Relaxed point defects in ZnTiN2 (Pmc21)

Each is one defect in a periodic cell, named by the atoms that it adds and removes. Nearby atoms may have rearranged, and its site needn't be the most stable one. Unless it was free, the lattice is the bulk crystal's, which may come from another functional.

N in place of one Ti atom (N49Ti23Zn24, charge -3, atomic moments summing to 1.5 μB), loosely relaxed in r2SCAN+rVV10:
96
Lattice="0 0 -10.2236 9.8521 0 -5.1118 0 -11.3484 0" pbc="T T T"
N 8.206 -1.879 -13.462
N 6.555 -4.818 -13.426
N 6.548 -10.323 -13.314
N 9.849 -10.315 -13.325
N 8.158 -7.558 -13.213
Zn 8.208 -3.741 -12.909
Ti 6.54 -6.589 -12.777
N 9.847 -4.873 -12.75
Zn 6.569 -0.955 -12.794
Ti 4.92 -9.474 -12.738
Ti 8.196 -9.515 -12.737
Ti 9.847 -6.662 -12.627
N 8.195 -9.52 -10.895
N 1.64 -9.422 -10.888
N 4.925 -9.419 -10.889
N 3.246 -6.524 -10.888
N 6.532 -6.484 -10.876
N 4.926 -3.781 -10.756
N 1.798 -3.71 -10.802
N 8.121 -3.724 -10.762
N 3.288 -0.972 -10.754
N 6.533 -0.987 -10.764
N 9.851 -1.026 -10.774
N 9.85 -6.618 -10.644
Ti 9.849 -4.639 -10.565
Zn 8.096 -7.667 -10.314
Zn 4.893 -7.566 -10.258
Ti 3.24 -4.69 -10.256
Zn 3.285 -10.392 -10.235
Zn 6.532 -10.403 -10.204
Zn 9.851 -10.413 -10.222
Ti 6.549 -4.682 -10.233
Ti 1.638 -1.878 -10.221
Ti 4.904 -1.843 -10.202
Ti 8.183 -1.819 -10.197
Zn 1.77 -7.647 -10.128
N 1.645 -1.881 -8.353
N 8.198 -1.864 -8.357
N 8.14 -7.569 -8.28
Ti 9.851 -6.519 -8.289
N 3.289 -4.82 -8.316
N 6.573 -4.825 -8.328
N 4.929 -1.884 -8.349
N 3.3 -10.323 -8.202
N 6.564 -10.315 -8.179
N 9.85 -10.295 -8.2
N 4.929 -7.527 -8.192
N 1.685 -7.555 -8.099
Zn 1.635 -3.743 -7.799
Ti 3.304 -6.588 -7.663
Ti 6.589 -6.608 -7.686
Zn 4.941 -3.733 -7.71
Zn 8.293 -3.736 -7.668
Zn 0 -0.958 -7.699
Zn 3.284 -0.957 -7.685
Zn 6.568 -0.95 -7.666
Zn 9.851 -0.947 -7.69
Ti 1.65 -9.514 -7.629
Ti 4.926 -9.472 -7.627
Ti 8.209 -9.459 -7.631
N 9.846 -6.313 -6.393
N 1.653 -9.52 -5.787
N 4.926 -9.42 -5.778
N 8.211 -9.421 -5.777
N 3.314 -6.483 -5.762
N 6.595 -6.52 -5.778
N 1.726 -3.725 -5.651
N 8.05 -3.711 -5.688
N 3.315 -0.989 -5.654
N 9.85 -1.007 -5.677
N 4.919 -3.779 -5.647
N 6.562 -0.972 -5.643
Zn 1.755 -7.669 -5.201
N 9.844 -6.573 -5.202
Zn 3.316 -10.403 -5.101
Zn 6.569 -10.392 -5.123
Zn 4.951 -7.566 -5.147
Ti 3.299 -4.681 -5.118
Ti 6.604 -4.687 -5.143
Ti 8.21 -1.878 -5.106
Ti 1.666 -1.821 -5.085
Ti 4.945 -1.842 -5.09
Zn 8.064 -7.647 -5.019
N 0.001 -4.649 -3.501
N 1.709 -7.568 -3.167
N 3.274 -4.823 -3.213
N 1.653 -1.859 -3.246
N 4.923 -1.883 -3.237
N 3.282 -10.314 -3.072
N 4.916 -7.531 -3.08
Ti 3.259 -6.607 -2.573
Zn 1.556 -3.731 -2.559
Zn 4.904 -3.731 -2.594
Zn 3.285 -0.948 -2.553
Ti 1.638 -9.459 -2.518
Zn -0.001 -10.406 -0.025

N in place of one Ti atom (N49Ti23Zn24, charge -5), loosely relaxed in r2SCAN+rVV10:
96
Lattice="0 0 -10.2236 9.8521 0 -5.1118 0 -11.3484 0" pbc="T T T"
N 6.541 -4.823 -13.416
N 8.201 -1.856 -13.445
N 6.533 -10.331 -13.29
N 8.159 -7.57 -13.278
N 9.848 -4.866 -12.897
Zn 8.221 -3.74 -12.931
Ti 8.191 -9.502 -12.753
Ti 6.557 -6.608 -12.795
Zn 6.559 -0.96 -12.769
Ti 4.909 -9.472 -12.732
Ti 9.848 -6.65 -12.734
N 1.674 -9.495 -10.863
N 8.2 -9.491 -10.909
N 4.941 -9.413 -10.883
N 3.264 -6.518 -10.877
N 6.56 -6.507 -10.889
N 9.847 -6.646 -10.797
N 8.126 -3.733 -10.801
N 1.915 -3.621 -10.787
N 4.967 -3.789 -10.749
N 3.326 -0.955 -10.747
N 6.546 -0.993 -10.74
N 9.85 -1.016 -10.749
Ti 9.848 -4.701 -10.553
Zn 4.905 -7.555 -10.257
Zn 8.169 -7.638 -10.258
Zn 3.322 -10.388 -10.211
Zn 6.558 -10.394 -10.207
Zn 9.851 -10.4 -10.219
Zn 1.665 -7.622 -10.229
Ti 3.276 -4.687 -10.239
Ti 6.587 -4.703 -10.236
Ti 4.917 -1.855 -10.187
Ti 8.195 -1.85 -10.183
Ti 1.663 -1.836 -10.205
N 9.848 -4.685 -8.684
N 3.306 -4.824 -8.305
N 6.587 -4.825 -8.333
N 1.648 -1.858 -8.334
N 4.929 -1.895 -8.33
N 8.198 -1.911 -8.344
N -0.001 -10.312 -8.204
N 3.315 -10.331 -8.182
N 6.572 -10.323 -8.18
N 9.851 -10.304 -8.192
N 1.686 -7.563 -8.167
N 8.132 -7.572 -8.228
N 4.927 -7.533 -8.19
Ti 9.848 -6.523 -7.875
Zn 1.627 -3.742 -7.816
Ti 3.289 -6.607 -7.677
Ti 6.587 -6.605 -7.662
Zn 4.959 -3.755 -7.7
Zn 3.289 -0.959 -7.657
Zn 6.582 -0.961 -7.663
Zn 9.848 -0.964 -7.694
Zn 0 -0.95 -7.67
Ti 1.657 -9.499 -7.645
Ti 4.937 -9.47 -7.624
Ti 8.21 -9.465 -7.592
Zn 8.352 -3.821 -7.618
N 1.647 -9.489 -5.801
N 4.908 -9.417 -5.775
N 9.848 -6.893 -5.807
N 3.284 -6.508 -5.772
N 6.584 -6.519 -5.759
N 8.177 -9.499 -5.748
N 1.716 -3.734 -5.689
N 7.934 -3.62 -5.674
N 9.849 -1.019 -5.68
N 4.879 -3.791 -5.638
N 3.299 -0.995 -5.628
N 6.523 -0.952 -5.636
Zn 3.287 -10.395 -5.098
Zn 6.528 -10.388 -5.095
Zn 1.674 -7.638 -5.142
Zn 4.94 -7.559 -5.148
Zn 8.186 -7.628 -5.115
Ti 3.259 -4.701 -5.124
Ti 6.571 -4.685 -5.128
Ti 1.651 -1.852 -5.068
Ti 4.932 -1.857 -5.078
Ti 8.182 -1.837 -5.092
N 3.264 -4.824 -3.221
N 1.649 -1.911 -3.228
N 4.92 -1.894 -3.222
N 3.276 -10.323 -3.07
N 1.716 -7.568 -3.115
N 4.922 -7.54 -3.079
Ti 3.262 -6.605 -2.556
Zn 4.891 -3.753 -2.585
Ti 1.638 -9.463 -2.483
Zn 1.497 -3.822 -2.509
Zn 3.268 -0.961 -2.548
N 0.001 -5.601 -1.178
Zn 0.003 -10.419 -0.019

N in place of one Ti atom (N49Ti23Zn24, charge -2, atomic moments summing to 0.7 μB), loosely relaxed in r2SCAN+rVV10:
96
Lattice="0 0 -10.2236 9.8521 0 -5.1118 0 -11.3484 0" pbc="T T T"
N 8.208 -1.903 -13.453
N 6.556 -4.822 -13.418
N 6.557 -10.32 -13.308
N 9.849 -10.335 -13.31
N 8.209 -7.546 -13.274
Zn 8.221 -3.766 -12.897
Ti 6.567 -6.591 -12.788
Zn 6.577 -0.958 -12.791
Ti 4.925 -9.474 -12.741
Ti 8.205 -9.512 -12.739
N 9.846 -4.942 -12.746
Ti 9.845 -6.715 -12.519
N 1.644 -9.474 -10.889
N 8.202 -9.485 -10.894
N 4.925 -9.418 -10.893
N 3.245 -6.519 -10.886
N 6.544 -6.486 -10.885
N 4.942 -3.773 -10.758
N 1.82 -3.715 -10.802
N 3.288 -0.979 -10.752
N 6.542 -0.978 -10.762
N 8.137 -3.726 -10.75
N 9.846 -6.62 -10.524
Ti 9.849 -4.636 -10.525
Zn 8.074 -7.656 -10.269
Zn 4.903 -7.567 -10.264
Ti 3.265 -4.684 -10.25
Zn 3.3 -10.408 -10.23
Zn 6.542 -10.397 -10.213
Zn 1.829 -7.712 -10.151
Ti 6.554 -4.681 -10.235
Ti 1.641 -1.884 -10.212
Ti 4.913 -1.834 -10.199
Ti 8.188 -1.812 -10.194
N 8.203 -1.858 -8.354
Ti 9.848 -6.555 -8.277
N 3.287 -4.823 -8.309
N 6.559 -4.819 -8.328
N 1.645 -1.904 -8.346
N 4.929 -1.87 -8.346
N 3.29 -10.317 -8.197
N 6.567 -10.303 -8.187
N 9.85 -10.289 -8.204
N 1.631 -7.543 -8.163
N 4.907 -7.523 -8.196
N 8.144 -7.532 -8.221
Zn 1.621 -3.768 -7.791
Ti 3.273 -6.591 -7.676
Ti 6.552 -6.593 -7.684
Zn 4.926 -3.714 -7.707
Zn 8.281 -3.72 -7.67
Zn 0.004 -0.984 -7.689
Zn 3.276 -0.958 -7.683
Zn 6.571 -0.945 -7.665
Ti 1.64 -9.509 -7.63
Ti 4.922 -9.472 -7.628
Ti 8.209 -9.466 -7.63
N 9.845 -5.769 -6.146
N 9.851 -6.93 -5.933
N 1.646 -9.481 -5.786
N 8.206 -9.472 -5.778
N 4.927 -9.42 -5.779
N 3.296 -6.485 -5.773
N 6.599 -6.517 -5.774
N 8.027 -3.714 -5.689
N 0.001 -1.014 -5.655
N 3.309 -0.98 -5.654
N 9.851 -1.018 -5.666
N 4.905 -3.774 -5.647
N 1.711 -3.728 -5.64
N 6.564 -0.98 -5.641
Zn 1.767 -7.654 -5.153
Zn 4.939 -7.566 -5.159
Zn 0 -10.408 -5.114
Zn 3.305 -10.397 -5.112
Zn 6.553 -10.409 -5.114
Zn 9.85 -10.425 -5.117
Ti 3.293 -4.681 -5.121
Ti 6.582 -4.683 -5.138
Ti 8.21 -1.884 -5.095
Ti 1.664 -1.814 -5.082
Ti 4.94 -1.835 -5.089
Zn 8.009 -7.714 -5.038
N 0.001 -4.681 -3.461
N 3.287 -4.819 -3.213
N 1.652 -1.856 -3.241
N 4.925 -1.87 -3.236
N 3.278 -10.302 -3.08
N 1.701 -7.531 -3.108
N 4.937 -7.527 -3.088
Ti 3.296 -6.593 -2.571
Zn 1.567 -3.719 -2.558
Zn 4.916 -3.713 -2.594
Zn 0.002 -0.946 -2.566
Zn 3.285 -0.944 -2.551
Ti 1.638 -9.466 -2.517

N in place of one Ti atom (N49Ti23Zn24, charge -4, atomic moments summing to 0.7 μB), loosely relaxed in r2SCAN+rVV10:
96
Lattice="0 0 -10.2236 9.8521 0 -5.1118 0 -11.3484 0" pbc="T T T"
N 6.546 -4.822 -13.423
N 8.203 -1.875 -13.45
N 6.543 -10.328 -13.296
N 9.849 -10.314 -13.313
N 8.17 -7.56 -13.279
N 9.847 -4.877 -12.853
Zn 8.221 -3.75 -12.918
Ti 6.56 -6.6 -12.796
Zn 6.565 -0.96 -12.782
Ti 4.916 -9.475 -12.737
Ti 8.195 -9.501 -12.744
Ti 9.847 -6.656 -12.677
N 1.665 -9.493 -10.876
N 8.2 -9.483 -10.9
N 4.934 -9.416 -10.889
N 3.255 -6.518 -10.883
N 6.558 -6.503 -10.889
N 4.962 -3.789 -10.754
N 8.135 -3.74 -10.772
N 1.894 -3.637 -10.813
N 3.318 -0.96 -10.75
N 6.547 -0.989 -10.752
N 9.851 -1.012 -10.763
N 9.848 -6.635 -10.739
Ti 9.849 -4.692 -10.513
Zn 4.904 -7.559 -10.266
Zn 8.159 -7.637 -10.252
Ti 3.266 -4.681 -10.25
Zn 3.313 -10.394 -10.218
Zn 6.554 -10.394 -10.212
Zn 1.702 -7.654 -10.202
Ti 6.575 -4.7 -10.235
Ti 4.918 -1.85 -10.197
Ti 1.659 -1.847 -10.21
Ti 8.196 -1.838 -10.193
N 9.85 -4.705 -8.613
N 8.2 -1.881 -8.354
N 3.296 -4.821 -8.311
N 6.577 -4.832 -8.328
N 1.648 -1.875 -8.339
N 4.932 -1.89 -8.341
N 3.303 -10.327 -8.187
N 6.565 -10.315 -8.186
N 9.849 -10.298 -8.198
N 1.672 -7.557 -8.169
N 8.139 -7.555 -8.218
N 4.915 -7.534 -8.198
Ti 9.851 -6.553 -7.869
Zn 1.622 -3.75 -7.801
Ti 3.282 -6.598 -7.682
Ti 6.569 -6.611 -7.673
Zn 8.329 -3.769 -7.656
Zn 4.949 -3.746 -7.706
Zn 0 -0.957 -7.684
Zn 3.289 -0.961 -7.671
Zn 6.575 -0.952 -7.665
Zn 9.85 -0.948 -7.69
Ti 1.651 -9.5 -7.636
Ti 4.928 -9.474 -7.626
Ti 8.208 -9.468 -7.606
N 9.85 -6.951 -5.855
N 1.649 -9.482 -5.792
N 8.183 -9.493 -5.761
N 4.915 -9.419 -5.778
N 3.287 -6.502 -5.775
N 6.593 -6.52 -5.77
N 1.711 -3.74 -5.658
N 7.956 -3.641 -5.699
N 9.85 -1.018 -5.677
N 4.885 -3.79 -5.644
N 3.302 -0.991 -5.641
N 6.533 -0.96 -5.64
Zn 4.942 -7.561 -5.157
Zn -0.001 -10.401 -5.111
Zn 3.293 -10.395 -5.105
Zn 6.536 -10.395 -5.101
Zn 9.851 -10.422 -5.127
Zn 8.151 -7.653 -5.089
Zn 1.687 -7.636 -5.139
Ti 3.271 -4.699 -5.121
Ti 6.58 -4.683 -5.139
Ti 4.933 -1.851 -5.085
Ti 1.654 -1.838 -5.079
Ti 8.19 -1.849 -5.097
N 3.269 -4.829 -3.214
N 1.649 -1.877 -3.241
N 4.919 -1.89 -3.229
N 3.28 -10.315 -3.078
N 1.708 -7.554 -3.106
N 4.928 -7.539 -3.088
Ti 3.278 -6.609 -2.562
Zn 4.897 -3.744 -2.591
Zn 3.277 -0.952 -2.55
Ti 1.638 -9.467 -2.497
Zn 1.516 -3.766 -2.544
N 0.006 -5.659 -1.059

Zn in place of one N atom (N47Ti24Zn25, charge +1), loosely relaxed in r2SCAN+rVV10:
96
Lattice="0 0 -10.2236 9.8521 0 -5.1118 0 -11.3484 0" pbc="T T T"
N 8.236 -1.976 -13.463
N 6.656 -4.807 -13.407
N 6.521 -10.382 -13.327
N 8.376 -7.46 -13.287
Ti 8.189 -9.489 -13.118
Zn 8.447 -3.849 -12.872
Ti 4.94 -9.471 -12.757
Ti 6.688 -6.613 -12.797
Zn 6.595 -1.013 -12.819
N 8.366 -9.215 -11.142
N 5.007 -9.419 -10.902
N 6.528 -6.485 -10.883
N 1.694 -3.755 -10.851
N 3.295 -6.468 -10.829
N 4.93 -3.776 -10.761
N 3.287 -1.007 -10.774
N 6.592 -0.967 -10.79
N 1.69 -9.445 -10.714
N 8.253 -3.825 -10.742
Zn 3.402 -10.413 -10.259
Zn 6.659 -10.36 -10.282
Zn 1.595 -7.513 -10.295
Ti 6.565 -4.7 -10.257
Ti 8.232 -1.825 -10.262
Zn 4.884 -7.58 -10.243
Ti 3.274 -4.673 -10.212
Ti 1.644 -1.856 -10.203
Ti 4.941 -1.822 -10.217
Zn 7.852 -7.663 -10.012
Zn 0.003 -5.945 -8.488
N 1.622 -1.978 -8.352
N 4.943 -1.89 -8.371
N 8.206 -1.787 -8.419
N 0.005 -10.386 -8.275
N 3.196 -4.809 -8.303
N 6.503 -4.826 -8.35
N 3.344 -10.383 -8.217
N 6.607 -10.276 -8.228
N 1.477 -7.466 -8.17
N 4.84 -7.518 -8.182
N 8.056 -7.588 -8.055
N 9.85 -4.711 -8.103
Ti 1.674 -9.492 -8.008
Ti 9.849 -6.709 -8.012
Zn 1.411 -3.852 -7.762
Zn 8.025 -3.614 -7.828
Ti 3.162 -6.615 -7.687
Zn 4.849 -3.729 -7.709
Zn 0.004 -0.977 -7.713
Zn 3.264 -1.014 -7.712
Zn 6.553 -0.905 -7.706
Ti 4.92 -9.469 -7.65
Ti 6.464 -6.591 -7.622
Ti 8.184 -9.495 -7.484
Ti -0.001 -7.921 -6.565
Ti 9.848 -4.637 -6.088
N 1.49 -9.213 -6.032
N 4.859 -9.415 -5.796
N 3.326 -6.483 -5.773
N 6.562 -6.465 -5.72
N 8.15 -3.756 -5.737
N 3.26 -0.96 -5.681
N 6.564 -1.008 -5.666
N 0.002 -0.921 -5.687
N 8.168 -9.444 -5.598
N 1.606 -3.823 -5.634
N 4.922 -3.774 -5.643
Zn 3.204 -10.352 -5.176
Zn 8.265 -7.509 -5.192
Zn 0.002 -10.358 -5.111
Zn 6.457 -10.416 -5.144
Zn 4.972 -7.577 -5.13
N 0.003 -6.716 -5.08
Ti 3.289 -4.698 -5.14
Ti 6.576 -4.676 -5.091
Ti 8.208 -1.856 -5.092
Ti 1.625 -1.824 -5.15
Ti 4.907 -1.818 -5.103
Ti 0.003 -4.736 -5.015
Zn 2.007 -7.664 -4.896
N 4.913 -1.881 -3.257
N 1.652 -1.783 -3.307
N 3.344 -4.827 -3.232
N 3.253 -10.269 -3.118
N -0.001 -10.196 -3.082
N 5.011 -7.523 -3.07
N 1.796 -7.589 -2.946
Zn 1.824 -3.611 -2.714
Zn 4.998 -3.723 -2.601
Zn 0.002 -0.903 -2.617
Zn 3.302 -0.898 -2.587
Ti 3.389 -6.592 -2.508
Ti 1.67 -9.493 -2.376
N 0.009 -6.517 -0.784
N -0.001 -1.048 -0.588
Zn 0.005 -10.453 -0.081

Zn in place of one N atom (N47Ti24Zn25, charge +3), loosely relaxed in r2SCAN+rVV10:
96
Lattice="0 0 -10.2236 9.8521 0 -5.1118 0 -11.3484 0" pbc="T T T"
N 6.589 -4.868 -13.439
N 8.221 -1.926 -13.434
N 6.579 -10.346 -13.292
N 8.232 -7.558 -13.316
Ti 8.223 -9.509 -12.765
Ti 6.584 -6.654 -12.8
Zn 8.214 -3.786 -12.818
Ti 4.947 -9.494 -12.721
Zn 6.584 -0.95 -12.748
Zn 9.585 -0.886 -12.541
N 4.936 -9.468 -10.876
N 8.212 -9.473 -10.922
N 1.644 -9.449 -10.878
N 3.299 -6.499 -10.865
N 6.576 -6.52 -10.886
N 9.849 -6.515 -10.921
N 1.64 -3.876 -10.893
N 4.915 -3.804 -10.738
N 8.191 -3.809 -10.749
N 3.177 -1.068 -10.702
N 6.543 -1.043 -10.718
Zn 1.639 -7.584 -10.275
Zn 4.939 -7.607 -10.267
Zn 8.214 -7.619 -10.28
Ti 9.836 -4.73 -10.298
Zn 3.292 -10.374 -10.242
Zn 6.58 -10.4 -10.216
Ti 3.278 -4.717 -10.228
Ti 6.558 -4.744 -10.237
Ti 4.9 -1.87 -10.174
Ti 8.166 -1.888 -10.133
Zn 1.657 -1.193 -8.905
N 9.792 -4.886 -8.388
N 6.551 -4.866 -8.324
N 0.059 -4.786 -8.311
N 3.227 -4.785 -8.311
N 4.92 -1.922 -8.326
N 8.156 -1.948 -8.292
N 0.032 -10.43 -8.2
N 3.252 -10.431 -8.198
N 6.555 -10.348 -8.186
N 9.848 -10.307 -8.188
N 1.641 -7.563 -8.208
N 4.904 -7.557 -8.203
N 8.201 -7.564 -8.203
Zn 9.68 -0.859 -7.784
Ti 4.913 -9.509 -7.654
Ti 6.552 -6.652 -7.686
Ti 9.832 -6.654 -7.677
Ti 0.016 -6.611 -7.717
Ti 3.268 -6.61 -7.718
Zn 4.926 -3.781 -7.707
Zn 8.188 -3.807 -7.69
Zn 1.643 -3.547 -7.738
Ti 1.641 -9.506 -7.631
Ti 8.187 -9.497 -7.612
Zn 6.555 -0.952 -7.633
Zn 3.57 -0.881 -7.418
N 4.93 -9.469 -5.811
N 8.203 -9.474 -5.766
N 1.645 -9.438 -5.795
N 3.281 -6.513 -5.81
N 6.562 -6.525 -5.772
N 9.836 -6.499 -5.756
N 4.947 -3.807 -5.636
N 8.222 -3.801 -5.628
N 1.643 -3.74 -5.631
N 6.593 -1.041 -5.599
N 0.009 -1.03 -5.502
N 3.283 -1.024 -5.493
Zn 1.638 -7.581 -5.163
Zn 4.917 -7.614 -5.171
Zn 8.205 -7.613 -5.157
Ti 3.301 -4.731 -5.185
Zn 6.556 -10.399 -5.099
Zn 9.85 -10.377 -5.13
Zn 0.011 -10.329 -5.097
Zn 3.28 -10.324 -5.092
Ti 6.58 -4.746 -5.128
Ti 8.24 -1.869 -5.057
Ti 1.646 -1.856 -4.994
Ti 4.974 -1.891 -5.011
N 3.346 -4.888 -3.275
N 4.98 -1.953 -3.169
N 3.287 -10.306 -3.072
N 4.933 -7.563 -3.091
N 1.641 -7.538 -3.085
N 1.642 -1.935 -3.039
Zn 1.643 -4.004 -2.788
Zn 3.458 -0.857 -2.668
Ti 3.302 -6.655 -2.563
Zn 4.956 -3.815 -2.575
Ti 1.64 -9.478 -2.499
Ti 1.642 -1.98 -1.093
N 0.108 -1.067 -0.484
Ti 0.005 -4.717 -0.005

Zn in place of one N atom (N47Ti24Zn25, charge +5), loosely relaxed in r2SCAN+rVV10:
96
Lattice="0 0 -10.2236 9.8521 0 -5.1118 0 -11.3484 0" pbc="T T T"
N 6.586 -4.864 -13.427
N 8.233 -1.94 -13.422
N 6.614 -10.369 -13.327
N 8.22 -7.584 -13.317
Ti 4.99 -9.491 -12.792
Ti 8.238 -9.523 -12.796
Ti 6.579 -6.651 -12.796
Ti 9.838 -6.655 -12.791
Zn 4.958 -3.802 -12.788
Zn 8.199 -3.789 -12.781
Zn 6.569 -0.971 -12.749
Zn 9.523 -0.829 -12.56
N 8.256 -9.503 -10.958
N 1.641 -9.517 -10.855
N 5.073 -9.393 -10.948
N 3.292 -6.537 -10.858
N 6.594 -6.512 -10.885
N 1.642 -3.875 -10.808
N 4.898 -3.803 -10.728
N 8.198 -3.813 -10.722
N 6.539 -1.064 -10.716
N 3.165 -1.011 -10.674
Zn 3.467 -10.242 -10.413
Zn 1.637 -7.625 -10.252
Zn 4.968 -7.568 -10.256
Zn 8.212 -7.642 -10.293
Zn 6.624 -10.424 -10.244
Ti 3.287 -4.751 -10.228
Ti 6.555 -4.74 -10.231
Ti 9.817 -4.749 -10.227
Ti 4.887 -1.875 -10.16
Ti 8.175 -1.896 -10.134
Zn 1.645 -0.113 -9.372
N 0.098 -10.441 -8.277
N 3.191 -10.439 -8.279
N 6.557 -4.865 -8.319
N 9.801 -4.89 -8.328
N 0.001 -4.841 -8.302
N 3.288 -4.842 -8.301
N 4.909 -1.944 -8.315
N 8.175 -1.941 -8.293
N 6.523 -10.369 -8.219
N 9.839 -10.314 -8.175
N 1.641 -7.56 -8.18
N 4.917 -7.586 -8.201
N 8.196 -7.566 -8.228
Zn 9.701 -0.872 -7.762
Ti 4.898 -9.526 -7.682
Ti 8.146 -9.491 -7.676
Ti 3.298 -6.656 -7.681
Ti 6.558 -6.651 -7.686
Ti 9.831 -6.678 -7.668
Zn 4.948 -3.792 -7.67
Zn 8.182 -3.799 -7.673
Ti 1.643 -9.461 -7.56
Zn 6.562 -0.971 -7.634
Zn 1.644 -4.127 -7.533
Zn 3.625 -0.829 -7.453
N 4.889 -9.501 -5.844
N 8.064 -9.395 -5.831
N 0.005 -6.521 -5.776
N 3.285 -6.519 -5.777
N 6.542 -6.509 -5.775
N 1.649 -9.447 -5.742
N 9.84 -6.536 -5.75
N 1.644 -3.769 -5.592
N 4.943 -3.811 -5.61
N 8.239 -3.799 -5.614
N 0.047 -1.065 -5.559
N 3.24 -1.069 -5.564
N 6.598 -1.064 -5.601
Zn 9.67 -10.246 -5.297
Zn 4.928 -7.642 -5.179
Zn 0.024 -10.369 -5.081
Zn 3.273 -10.379 -5.085
Zn 6.511 -10.425 -5.127
Zn 1.645 -7.581 -5.122
Zn 8.166 -7.568 -5.149
Ti 9.85 -4.75 -5.116
Ti 3.323 -4.748 -5.115
Ti 6.584 -4.738 -5.115
Ti 4.962 -1.895 -5.018
Ti 8.254 -1.873 -5.043
Ti 1.643 -1.88 -4.95
N 3.337 -4.892 -3.216
N 4.955 -1.94 -3.178
N 3.298 -10.317 -3.067
N 1.643 -7.569 -3.056
N 4.94 -7.565 -3.114
N 1.638 -1.939 -2.973
Zn 1.644 -3.999 -2.713
Ti 3.306 -6.678 -2.552
Zn 3.43 -0.872 -2.634
Ti 1.644 -9.502 -2.508
Ti 1.638 -1.986 -1.007
N 0.116 -1.005 -0.455

Zn in place of one N atom (N47Ti24Zn25, charge -1, atomic moments summing to 1.6 μB), loosely relaxed in r2SCAN+rVV10:
96
Lattice="0 0 -10.2236 9.8521 0 -5.1118 0 -11.3484 0" pbc="T T T"
N 6.518 -4.831 -13.476
N 8.267 -2.083 -13.433
N 6.614 -10.357 -13.307
N 9.85 -10.361 -13.319
N 8.265 -7.485 -13.31
Ti 9.846 -6.368 -12.85
Ti 4.963 -9.514 -12.75
Ti 8.236 -9.451 -12.771
Ti 6.598 -6.61 -12.817
Zn 6.619 -0.978 -12.797
Zn 9.845 -0.947 -12.756
Zn 7.957 -3.858 -12.535
N 4.932 -9.469 -10.902
N 1.642 -9.442 -10.897
N 8.214 -9.443 -10.924
N 3.289 -6.554 -10.869
N 6.556 -6.508 -10.892
N 1.758 -3.782 -10.892
N 4.93 -3.78 -10.751
N 6.564 -1.006 -10.765
N 3.274 -1.008 -10.712
N 8.128 -3.783 -10.565
Zn 1.589 -7.576 -10.266
Zn 4.933 -7.623 -10.266
Zn 8.221 -7.581 -10.317
Ti 3.295 -4.733 -10.294
Zn 3.278 -10.377 -10.223
Zn 6.582 -10.387 -10.235
Ti 6.504 -4.752 -10.175
Ti 9.849 -4.696 -10.222
Ti 1.626 -1.901 -10.228
Ti 4.919 -1.836 -10.177
Ti 8.195 -1.805 -10.148
Zn 0.038 -3.669 -8.673
N 3.35 -4.828 -8.365
N 6.511 -4.886 -8.276
N 1.572 -2.083 -8.338
N 4.908 -1.881 -8.326
N 8.187 -1.786 -8.309
N 3.234 -10.352 -8.195
N 6.54 -10.324 -8.202
N 9.85 -10.291 -8.212
N 4.888 -7.573 -8.198
N 8.155 -7.58 -8.242
N 1.584 -7.479 -8.195
Zn 8.086 -3.67 -7.852
Ti 9.848 -6.693 -7.823
Ti 1.611 -9.448 -7.659
Ti 6.536 -6.685 -7.665
Ti 3.253 -6.609 -7.706
Zn 4.944 -3.724 -7.692
Zn 3.231 -0.969 -7.686
Zn 9.843 -0.891 -7.655
Ti 4.887 -9.515 -7.636
Ti 8.189 -9.5 -7.633
Zn 6.521 -0.913 -7.631
Zn 1.979 -3.799 -7.402
N 9.85 -6.571 -5.9
Ti 9.845 -4.643 -5.944
N 4.921 -9.471 -5.789
N 1.642 -9.443 -5.813
N 8.207 -9.441 -5.784
N 6.552 -6.556 -5.762
N 0.003 -6.476 -5.774
N 3.293 -6.505 -5.779
N 8.082 -3.78 -5.787
N 3.282 -1.013 -5.654
N 4.914 -3.779 -5.64
N 0 -1.015 -5.635
N 6.576 -1.017 -5.602
N 9.847 -1.02 -5.631
N 1.726 -3.776 -5.453
Zn 1.633 -7.583 -5.205
Zn 4.911 -7.625 -5.152
Zn 8.257 -7.575 -5.156
Ti 6.55 -4.736 -5.182
Zn 0.002 -10.371 -5.127
Zn 3.272 -10.39 -5.122
Zn 6.576 -10.387 -5.113
Zn 9.851 -10.386 -5.128
Ti 3.345 -4.753 -5.053
Ti 8.222 -1.909 -5.095
Ti 4.928 -1.837 -5.059
Ti 1.651 -1.802 -5.021
N 3.346 -4.88 -3.152
N 4.938 -1.883 -3.208
N 1.66 -1.783 -3.182
N 3.31 -10.322 -3.092
N 1.692 -7.577 -3.129
N 4.958 -7.57 -3.085
N 0.001 -4.753 -3.049
Zn 1.766 -3.671 -2.734
Zn 4.932 -3.728 -2.582
Ti 1.659 -9.498 -2.522
Ti 3.312 -6.682 -2.547
Zn 3.331 -0.909 -2.517
